Relaxed structures from a DFT study of the (107)[010] symmetric tilt grain boundary in C11b MoSi2

They can include metastable forms and reference structures, such as a clean host or a free molecule. Learned potentials proposed many of the starting structures, and made any amorphous part.

One form of the boundary (24 Mo and 48 Si atoms), relaxed in r2SCAN:
72
Lattice="3.2018 0 0 1.6009 11.8685 0 0 0 25.8693" pbc="T T T"
Si 0.8 2.116 0.205
Si 4.002 9.028 0.582
Mo 2.401 4.061 0.869
Si 2.401 10.942 1.329
Si 4.002 6.005 1.575
Mo 2.401 1.048 1.989
Si 2.401 7.965 2.319
Si 0.8 2.991 2.619
Mo 4.002 9.849 3.051
Si 2.401 4.937 3.333
Si 2.401 11.769 3.748
Mo 4.002 6.835 4.026
Si 2.401 2.087 4.321
Si 2.401 8.63 4.774
Mo 0.8 3.91 5.115
Si 2.401 5.881 5.75
Si 2.401 0.525 5.938
Mo 2.401 10.505 6.401
Si 4.002 8.534 6.904
Si 2.401 3.402 6.97
Mo 0.8 1.568 7.639
Si 2.401 6.452 7.948
Si 4.002 11.464 8.226
Mo 0.8 4.524 8.624
Si 2.401 9.541 8.85
Si 2.401 2.621 9.348
Mo 4.002 7.601 9.526
Si 0.8 0.674 10.024
Si 2.401 5.637 10.319
Mo 4.002 10.598 10.675
Si 0.8 3.693 11.067
Si 2.401 8.681 11.326
Mo 2.401 1.759 11.78
Si 4.002 6.728 12.068
Si 2.401 11.692 12.441
Mo 2.401 4.794 12.788
Si 4.002 9.752 13.14
Si 0.8 2.841 13.517
Mo 2.401 7.808 13.804
Si 2.401 0.927 14.264
Si 0.8 5.863 14.509
Mo 2.401 10.82 14.923
Si 2.401 3.903 15.254
Si 4.002 8.878 15.553
Mo 0.8 2.019 15.986
Si 2.401 6.932 16.267
Si 2.401 0.1 16.683
Mo 0.8 5.033 16.961
Si 2.401 9.782 17.255
Si 2.401 3.238 17.709
Mo 4.002 7.959 18.05
Si 2.401 5.988 18.685
Si 2.401 11.344 18.872
Mo 2.401 1.363 19.336
Si 0.8 3.334 19.838
Si 2.401 8.467 19.904
Mo 4.002 10.3 20.574
Si 2.401 5.416 20.883
Si 0.8 0.404 21.161
Mo 4.002 7.344 21.559
Si 2.401 2.327 21.785
Si 2.401 9.247 22.283
Mo 0.8 4.268 22.46
Si 4.002 11.194 22.958
Si 2.401 6.232 23.254
Mo 0.8 1.271 23.61
Si 4.002 8.175 24.002
Si 2.401 3.188 24.26
Mo 2.401 10.11 24.715
Si 0.8 5.141 25.002
Si 2.401 0.176 25.376
Mo 2.401 7.075 25.723

One form of the boundary (24 Mo and 48 Si atoms), relaxed in r2SCAN:
72
Lattice="3.2018 0 0 1.6009 11.8685 0 0 0 25.913" pbc="T T T"
Si 1.601 4.689 0.16
Si 1.601 11.589 0.509
Mo 3.202 6.619 0.906
Si 1.601 1.65 1.196
Si 1.601 8.565 1.636
Mo 3.202 3.621 1.867
Si 3.202 10.508 2.361
Si 1.601 5.544 2.645
Mo 3.202 0.572 2.945
Si 3.202 7.49 3.421
Si 1.601 2.545 3.545
Mo 1.601 9.419 4.146
Si 3.202 4.47 4.362
Si 3.202 11.249 4.923
Mo 1.601 6.363 5.13
Si 3.202 1.495 5.217
Si 3.202 8.392 5.862
Mo 1.601 3.325 5.987
Si 1.601 0.884 6.906
Si 3.202 5.294 6.879
Mo 1.601 10.919 7.446
Si 3.202 9.013 8.11
Si 1.601 3.945 8.245
Mo 3.202 2.004 8.641
Si 1.601 6.886 8.793
Si 1.601 0.033 9.241
Mo 3.202 5.041 9.694
Si 1.601 9.994 9.893
Si 1.601 3.039 10.435
Mo 3.202 8.045 10.553
Si 3.202 1.113 11.049
Si 1.601 6.153 11.372
Mo 3.202 11.051 11.697
Si 3.202 4.172 12.15
Si 1.601 9.119 12.347
Mo 1.601 2.227 12.826
Si 3.202 7.18 13.117
Si 3.202 0.28 13.465
Mo 1.601 5.249 13.863
Si 3.202 10.219 14.153
Si 3.202 3.303 14.592
Mo 1.601 8.248 14.824
Si 1.601 1.361 15.317
Si 3.202 6.324 15.601
Mo 1.601 11.297 15.902
Si 1.601 4.379 16.377
Si 3.202 9.323 16.501
Mo 3.202 2.449 17.102
Si 1.601 7.398 17.319
Si 1.601 0.62 17.879
Mo 3.202 5.505 18.087
Si 1.601 10.374 18.173
Si 1.601 3.476 18.818
Mo 3.202 8.544 18.944
Si 1.601 6.575 19.836
Si 3.202 10.984 19.863
Mo 3.202 0.95 20.402
Si 1.601 2.856 21.066
Si 3.202 7.923 21.201
Mo 1.601 9.864 21.597
Si 3.202 4.982 21.749
Si 3.202 11.835 22.198
Mo 1.601 6.827 22.651
Si 3.202 1.874 22.849
Si 3.202 8.83 23.391
Mo 1.601 3.824 23.509
Si 1.601 10.756 24.005
Si 3.202 5.716 24.328
Mo 1.601 0.817 24.653
Si 1.601 7.696 25.106
Si 3.202 2.749 25.303
Mo 3.202 9.642 25.783

One form of the boundary (24 Mo and 48 Si atoms), relaxed in r2SCAN:
72
Lattice="3.2018 0 0 1.6009 11.8685 0 0 0 26.0201" pbc="T T T"
Mo 3.202 7.772 0.208
Si 1.601 2.825 0.577
Si 1.601 9.703 0.919
Mo 3.202 4.738 1.266
Si 3.202 11.643 1.652
Si 1.601 6.673 1.947
Mo 3.202 1.742 2.345
Si 3.202 8.621 2.662
Si 1.601 3.666 3.052
Mo 1.601 10.579 3.456
Si 3.202 5.567 3.738
Si 1.601 0.651 4.004
Mo 1.601 7.53 4.342
Si 3.202 2.665 4.902
Si 3.202 9.344 5.069
Mo 1.601 4.551 5.555
Si 3.202 0.225 5.736
Si 3.202 6.451 6.046
Mo 1.601 9.76 6.91
Si 1.601 2.679 7.282
Si 3.202 7.993 7.689
Mo 3.202 0.883 8.082
Si 1.601 5.759 8.252
Si 3.202 10.85 8.61
Mo 3.202 3.851 9.009
Si 1.601 8.889 9.384
Si 1.601 1.944 9.73
Mo 3.202 6.897 10.017
Si 1.601 11.85 10.451
Si 1.601 4.949 10.713
Mo 3.202 9.92 11.144
Si 3.202 3.017 11.467
Si 1.601 7.975 11.792
Mo 1.601 1.082 12.217
Si 3.202 6.035 12.52
Si 1.601 11.008 12.88
Mo 1.601 4.096 13.218
Si 3.202 9.044 13.587
Si 3.202 2.165 13.93
Mo 1.601 7.131 14.276
Si 1.601 0.225 14.663
Si 3.202 5.196 14.957
Mo 1.601 10.126 15.355
Si 1.601 3.248 15.672
Si 3.202 8.203 16.063
Mo 3.202 1.29 16.466
Si 1.601 6.301 16.749
Si 3.202 11.217 17.014
Mo 3.202 4.338 17.352
Si 1.601 9.204 17.912
Si 1.601 2.524 18.08
Mo 3.202 7.317 18.565
Si 1.601 11.644 18.746
Si 1.601 5.418 19.056
Mo 3.202 2.109 19.921
Si 3.202 9.189 20.292
Si 1.601 3.875 20.699
Mo 1.601 10.985 21.093
Si 3.202 6.11 21.262
Si 1.601 1.018 21.62
Mo 1.601 8.017 22.019
Si 3.202 2.979 22.394
Si 3.202 9.924 22.74
Mo 1.601 4.971 23.027
Si 3.202 0.019 23.462
Si 3.202 6.919 23.723
Mo 1.601 1.948 24.155
Si 1.601 8.852 24.478
Si 3.202 3.894 24.803
Mo 3.202 10.786 25.227
Si 1.601 5.834 25.53
Si 3.202 0.861 25.89

One form of the boundary (46 Mo and 92 Si atoms), relaxed in r2SCAN:
138
Lattice="6.4036 0 0 1.6009 11.8685 0 0 0 25.219" pbc="T T T"
Si 0.8 2.188 0.241
Si 4.003 2.193 0.254
Si 4.006 9.131 0.548
Si 7.202 9.133 0.551
Mo 2.398 4.105 0.896
Mo 5.606 4.111 0.895
Si 2.388 11.044 1.322
Si 5.617 11.044 1.321
Si 4.003 6.091 1.536
Si 7.204 6.107 1.557
Mo 2.404 1.102 2.084
Mo 5.602 1.119 2.081
Si 2.404 8.079 2.287
Si 5.602 8.079 2.288
Si 0.799 3.069 2.688
Si 4.004 3.071 2.681
Mo 4.003 9.979 3.107
Mo 7.204 9.955 3.063
Si 2.383 5.041 3.263
Si 5.622 5.041 3.263
Si 0.787 0.021 3.739
Si 4.017 0.019 3.743
Mo 4.002 6.915 3.884
Mo 7.205 6.984 3.953
Si 2.394 2.072 4.679
Si 5.61 2.057 4.698
Si 2.529 8.66 4.784
Si 5.476 8.659 4.785
Mo 4.003 4.032 5.01
Mo 0.801 4.056 5.028
Si 2.44 6.03 5.613
Si 5.566 6.033 5.613
Si 2.606 10.893 5.926
Si 5.392 10.886 5.928
Mo 7.205 9.289 6.436
Si 2.408 3.56 6.759
Si 5.597 3.561 6.759
Mo 0.808 1.543 6.967
Mo 3.996 1.536 6.971
Si 7.205 11.501 7.707
Si 2.44 6.616 7.751
Si 5.565 6.608 7.753
Si 4.001 11.563 7.791
Mo 0.802 4.482 8.36
Mo 4.001 4.472 8.376
Si 2.399 9.306 8.528
Si 5.606 9.306 8.528
Si 2.402 2.527 8.941
Si 5.603 2.537 8.936
Mo 4.002 7.491 9.427
Mo 7.204 7.524 9.367
Si 0.768 0.584 9.59
Si 4.033 0.584 9.588
Si 2.395 5.572 10.061
Si 5.609 5.573 10.062
Mo 4.002 10.549 10.178
Mo 7.204 10.555 10.37
Si 0.798 3.609 10.725
Si 4.004 3.61 10.731
Si 2.396 8.63 11.058
Si 5.608 8.631 11.058
Mo 2.403 1.633 11.391
Mo 5.602 1.649 11.39
Si 4.002 6.651 11.794
Si 7.204 6.653 11.79
Si 2.399 11.6 12.094
Si 5.605 11.602 12.098
Mo 2.396 4.671 12.468
Mo 5.608 4.675 12.47
Si 4.002 9.675 12.863
Si 7.205 9.681 12.851
Si 0.803 2.736 13.161
Si 3.999 2.737 13.157
Mo 2.398 7.757 13.504
Mo 5.606 7.763 13.506
Si 2.388 0.824 13.93
Si 5.616 0.825 13.932
Si 4.002 5.778 14.146
Si 0.801 5.761 14.167
Mo 2.402 10.749 14.69
Mo 5.601 10.767 14.694
Si 2.403 3.789 14.897
Si 5.6 3.789 14.896
Si 4.001 8.798 15.291
Si 7.205 8.8 15.298
Mo 0.8 1.913 15.672
Mo 4.001 1.889 15.717
Si 2.382 6.827 15.873
Si 5.621 6.828 15.873
Si 7.218 11.848 16.349
Si 3.987 11.85 16.353
Mo 4.002 4.954 16.494
Mo 0.8 4.884 16.562
Si 2.395 9.811 17.307
Si 5.61 9.797 17.288
Si 2.528 3.21 17.395
Si 5.476 3.209 17.394
Mo 4.002 7.837 17.62
Mo 7.203 7.812 17.637
Si 2.438 5.836 18.222
Si 5.565 5.839 18.223
Si 2.613 0.983 18.538
Si 5.398 0.976 18.536
Mo 0.799 2.579 19.045
Si 2.408 8.308 19.369
Si 5.596 8.309 19.369
Mo 4.009 10.333 19.581
Mo 7.197 10.325 19.577
Si 0.8 0.368 20.317
Si 4.003 0.305 20.401
Si 2.44 5.261 20.363
Si 5.565 5.253 20.361
Mo 4.004 7.397 20.985
Mo 7.202 7.386 20.969
Si 2.398 2.563 21.137
Si 5.606 2.562 21.137
Si 2.402 9.331 21.546
Si 5.603 9.341 21.55
Mo 0.801 4.344 21.977
Mo 4.002 4.378 22.036
Si 3.971 11.285 22.197
Si 7.236 11.285 22.2
Si 2.395 6.296 22.671
Si 5.609 6.297 22.67
Mo 4.003 1.319 22.788
Mo 0.8 1.314 22.979
Si 4.001 8.258 23.341
Si 7.206 8.259 23.334
Si 2.396 3.238 23.667
Si 5.608 3.239 23.667
Mo 2.403 10.219 23.999
Mo 5.602 10.235 24
Si 0.801 5.215 24.4
Si 4.002 5.218 24.404
Si 2.4 0.267 24.707
Si 5.605 0.268 24.703
Mo 2.397 7.194 25.08
Mo 5.608 7.198 25.078

The cleaved cell (24 Mo and 48 Si atoms), relaxed in r2SCAN:
72
Lattice="3.2018 0 0 1.6009 11.8685 0 0 0 38.8693" pbc="T T F"
Si 2.403 0.353 6.592
Mo 2.403 10.403 7.276
Si 2.403 3.441 7.608
Si 4.004 8.541 7.897
Mo 0.802 1.544 8.229
Si 2.403 6.523 8.56
Si 4.004 11.46 8.944
Mo 0.802 4.582 9.27
Si 2.403 9.546 9.638
Si 2.403 2.646 9.962
Mo 4.004 7.61 10.321
Si 0.802 0.714 10.682
Si 2.403 5.663 10.986
Mo 4.004 10.642 11.41
Si 0.802 3.729 11.715
Si 2.403 8.703 12.066
Mo 2.403 1.789 12.438
Si 4.004 6.734 12.779
Si 2.403 11.73 13.14
Mo 2.403 4.802 13.476
Si 4.004 9.775 13.859
Si 0.802 2.862 14.185
Mo 2.403 7.825 14.528
Si 2.403 0.951 14.948
Si 0.802 5.871 15.204
Mo 2.403 10.848 15.64
Si 2.403 3.92 15.939
Si 4.004 8.891 16.263
Mo 0.802 2.039 16.666
Si 2.403 6.937 16.972
Si 2.403 0.134 17.383
Mo 0.802 5.037 17.663
Si 2.403 9.784 17.963
Si 2.403 3.237 18.395
Mo 4.004 7.962 18.759
Si 2.403 5.986 19.387
Si 2.403 11.343 19.58
Mo 2.403 1.363 20.027
Si 0.802 3.339 20.528
Si 2.403 8.462 20.616
Mo 4.004 10.3 21.278
Si 2.403 5.419 21.591
Si 0.802 0.406 21.863
Mo 4.004 7.343 22.271
Si 2.403 2.333 22.487
Si 2.403 9.246 22.993
Mo 0.802 4.272 23.163
Si 4.004 11.196 23.662
Si 2.403 6.231 23.971
Mo 0.802 1.277 24.301
Si 4.004 8.17 24.723
Si 2.403 3.194 24.969
Mo 2.403 10.113 25.417
Si 0.802 5.143 25.725
Si 2.403 0.185 26.072
Mo 2.403 7.076 26.444
Si 0.802 2.139 26.778
Si 4.004 9.036 27.167
Mo 2.403 4.071 27.444
Si 2.403 10.969 27.882
Si 4.004 6.005 28.193
Mo 2.403 1.048 28.535
Si 2.403 7.945 28.915
Si 0.802 2.976 29.218
Mo 4.004 9.882 29.606
Si 2.403 4.886 29.921
Si 2.403 11.83 30.298
Mo 4.004 6.835 30.642
Si 2.403 1.97 30.958
Si 2.403 8.737 31.266
Mo 0.802 3.827 31.585
Si 2.403 5.643 32.277
